Relaxed structures from a DFT study of atomic F adsorbed on Ir(111) precovered with 16.5 Si per nm²

They can include metastable forms and reference structures, such as a clean host or a free molecule. Learned potentials proposed many of the starting structures, and made any amorphous part.

A slab (FIr96Si17), relaxed in rev-vdW-DF2 with the first 64 atoms held:
114
Lattice="10.9144 0 0 -5.4572 9.4522 0 0 0 30" pbc="T T F"
Ir 1.364 0.788 6
Ir 4.093 0.788 6
Ir 6.822 0.788 6
Ir 9.55 0.788 6
Ir 0 3.151 6
Ir 2.729 3.151 6
Ir 5.457 3.151 6
Ir 8.186 3.151 6
Ir -1.364 5.514 6
Ir 1.364 5.514 6
Ir 4.093 5.514 6
Ir 6.822 5.514 6
Ir -2.729 7.877 6
Ir 0 7.877 6
Ir 2.729 7.877 6
Ir 5.457 7.877 6
Ir 0 0 8.228
Ir 2.729 0 8.228
Ir 5.457 0 8.228
Ir 8.186 0 8.228
Ir -1.364 2.363 8.228
Ir 1.364 2.363 8.228
Ir 4.093 2.363 8.228
Ir 6.822 2.363 8.228
Ir -2.729 4.726 8.228
Ir 0 4.726 8.228
Ir 2.729 4.726 8.228
Ir 5.457 4.726 8.228
Ir -4.093 7.089 8.228
Ir -1.364 7.089 8.228
Ir 1.364 7.089 8.228
Ir 4.093 7.089 8.228
Ir 0 1.575 10.456
Ir 2.729 1.575 10.456
Ir 5.457 1.575 10.456
Ir 8.186 1.575 10.456
Ir -1.364 3.938 10.456
Ir 1.364 3.938 10.456
Ir 4.093 3.938 10.456
Ir 6.822 3.938 10.456
Ir -2.729 6.301 10.456
Ir 0 6.301 10.456
Ir 2.729 6.301 10.456
Ir 5.457 6.301 10.456
Ir -4.093 8.665 10.456
Ir -1.364 8.665 10.456
Ir 1.364 8.665 10.456
Ir 4.093 8.665 10.456
Ir 1.364 0.788 12.684
Ir 4.093 0.788 12.684
Ir 6.822 0.788 12.684
Ir 9.55 0.788 12.684
Ir 0 3.151 12.684
Ir 2.729 3.151 12.684
Ir 5.457 3.151 12.684
Ir 8.186 3.151 12.684
Ir -1.364 5.514 12.684
Ir 1.364 5.514 12.684
Ir 4.093 5.514 12.684
Ir 6.822 5.514 12.684
Ir -2.729 7.877 12.684
Ir 0 7.877 12.684
Ir 2.729 7.877 12.684
Ir 5.457 7.877 12.684
Ir 0.005 0.002 14.902
Ir 5.466 0.002 14.916
Ir 8.175 0.002 14.898
Ir -1.37 2.373 14.906
Ir 1.359 2.361 14.877
Ir 4.098 2.358 14.916
Ir 6.809 2.358 14.909
Ir -2.725 4.72 14.902
Ir -0.02 4.71 14.89
Ir 2.739 4.726 14.919
Ir 5.46 4.722 14.91
Ir -4.085 7.086 14.913
Ir -1.366 7.082 14.882
Ir 1.378 7.092 14.919
Ir 4.099 7.082 14.904
Ir -2.73 9.444 14.884
Ir 0.01 1.569 17.147
Ir 2.748 1.587 17.116
Ir 8.202 1.577 17.137
Ir 1.389 3.942 17.123
Ir 6.826 3.961 17.131
Ir 0.032 6.29 17.102
Ir -1.322 8.673 17.107
Ir 4.084 8.658 17.107
Ir 4.106 3.958 17.227
Ir -2.688 6.309 17.157
Ir 2.747 6.31 17.192
Ir 5.463 6.309 17.226
Ir -1.307 3.923 17.309
Ir -4.06 8.673 17.319
Ir 1.404 8.656 17.304
Ir 5.467 1.592 17.426
Si 3.745 0.593 19.147
Si 7.001 2.511 19.138
Si 2.186 2.895 19.146
Si 7.937 4.89 19.066
Si 0.796 5.171 19.115
Si -0.362 7.535 19.111
Si 5.396 7.951 19.1
Si 9.534 1.638 19.179
Si -2.761 7.66 19.174
Si 1.03 0.781 19.255
Si 4.668 5.343 19.262
Si 3.005 8.823 19.302
Si 6.189 0.195 19.488
Si 4.568 2.953 19.475
Si 2.676 6.463 19.703
Si -1.048 3.893 19.879
Si 6.531 6.272 20.458
F 6.638 6.307 22.07

A slab (FIr96Si17), relaxed in rev-vdW-DF2 with the first 64 atoms held:
114
Lattice="10.9144 0 0 -5.4572 9.4522 0 0 0 30" pbc="T T F"
Ir 1.364 0.788 6
Ir 4.093 0.788 6
Ir 6.822 0.788 6
Ir 9.55 0.788 6
Ir 0 3.151 6
Ir 2.729 3.151 6
Ir 5.457 3.151 6
Ir 8.186 3.151 6
Ir -1.364 5.514 6
Ir 1.364 5.514 6
Ir 4.093 5.514 6
Ir 6.822 5.514 6
Ir -2.729 7.877 6
Ir 0 7.877 6
Ir 2.729 7.877 6
Ir 5.457 7.877 6
Ir 0 0 8.228
Ir 2.729 0 8.228
Ir 5.457 0 8.228
Ir 8.186 0 8.228
Ir -1.364 2.363 8.228
Ir 1.364 2.363 8.228
Ir 4.093 2.363 8.228
Ir 6.822 2.363 8.228
Ir -2.729 4.726 8.228
Ir 0 4.726 8.228
Ir 2.729 4.726 8.228
Ir 5.457 4.726 8.228
Ir -4.093 7.089 8.228
Ir -1.364 7.089 8.228
Ir 1.364 7.089 8.228
Ir 4.093 7.089 8.228
Ir 0 1.575 10.456
Ir 2.729 1.575 10.456
Ir 5.457 1.575 10.456
Ir 8.186 1.575 10.456
Ir -1.364 3.938 10.456
Ir 1.364 3.938 10.456
Ir 4.093 3.938 10.456
Ir 6.822 3.938 10.456
Ir -2.729 6.301 10.456
Ir 0 6.301 10.456
Ir 2.729 6.301 10.456
Ir 5.457 6.301 10.456
Ir -4.093 8.665 10.456
Ir -1.364 8.665 10.456
Ir 1.364 8.665 10.456
Ir 4.093 8.665 10.456
Ir 1.364 0.788 12.684
Ir 4.093 0.788 12.684
Ir 6.822 0.788 12.684
Ir 9.55 0.788 12.684
Ir 0 3.151 12.684
Ir 2.729 3.151 12.684
Ir 5.457 3.151 12.684
Ir 8.186 3.151 12.684
Ir -1.364 5.514 12.684
Ir 1.364 5.514 12.684
Ir 4.093 5.514 12.684
Ir 6.822 5.514 12.684
Ir -2.729 7.877 12.684
Ir 0 7.877 12.684
Ir 2.729 7.877 12.684
Ir 5.457 7.877 12.684
Ir 5.457 0.006 14.894
Ir 8.179 0.004 14.901
Ir 1.364 2.364 14.876
Ir 4.098 2.355 14.904
Ir 6.812 2.354 14.921
Ir 9.544 2.366 14.881
Ir -0.003 4.719 14.881
Ir 2.74 4.733 14.928
Ir 5.463 4.732 14.924
Ir 8.182 4.718 14.883
Ir -1.36 7.085 14.875
Ir 1.376 7.082 14.916
Ir 4.097 7.079 14.945
Ir 6.821 7.085 14.915
Ir -2.73 9.45 14.886
Ir -5.456 9.451 14.882
Ir 0.054 1.552 17.1
Ir 2.762 1.596 17.148
Ir 1.398 3.941 17.15
Ir -2.677 6.312 17.113
Ir 0.041 6.296 17.135
Ir -1.323 8.668 17.108
Ir 4.111 8.659 17.132
Ir 8.214 1.551 17.167
Ir 4.129 3.931 17.165
Ir -1.325 3.95 17.157
Ir 6.834 3.955 17.151
Ir 1.379 8.658 17.18
Ir -4.061 8.664 17.265
Ir 5.488 1.577 17.43
Ir 2.756 6.292 17.4
Ir 5.542 6.305 17.409
Si -1.257 2.27 18.927
Si 8.002 4.908 19.035
Si 3.81 0.602 19.149
Si 0.643 5.088 19.118
Si -0.401 7.558 19.137
Si -2.793 7.669 19.136
Si 2.809 8.215 19.101
Si 1.082 0.849 19.216
Si 7.015 2.476 19.175
Si 2.212 2.94 19.193
Si 4.296 5.275 19.17
Si 5.358 8.24 19.195
Si 6.344 0.134 19.489
Si 4.607 2.927 19.492
Si 6.254 6.25 20.139
Si 2.429 6.17 20.224
Si -1.128 4.127 20.324
F -1.147 4.059 21.942
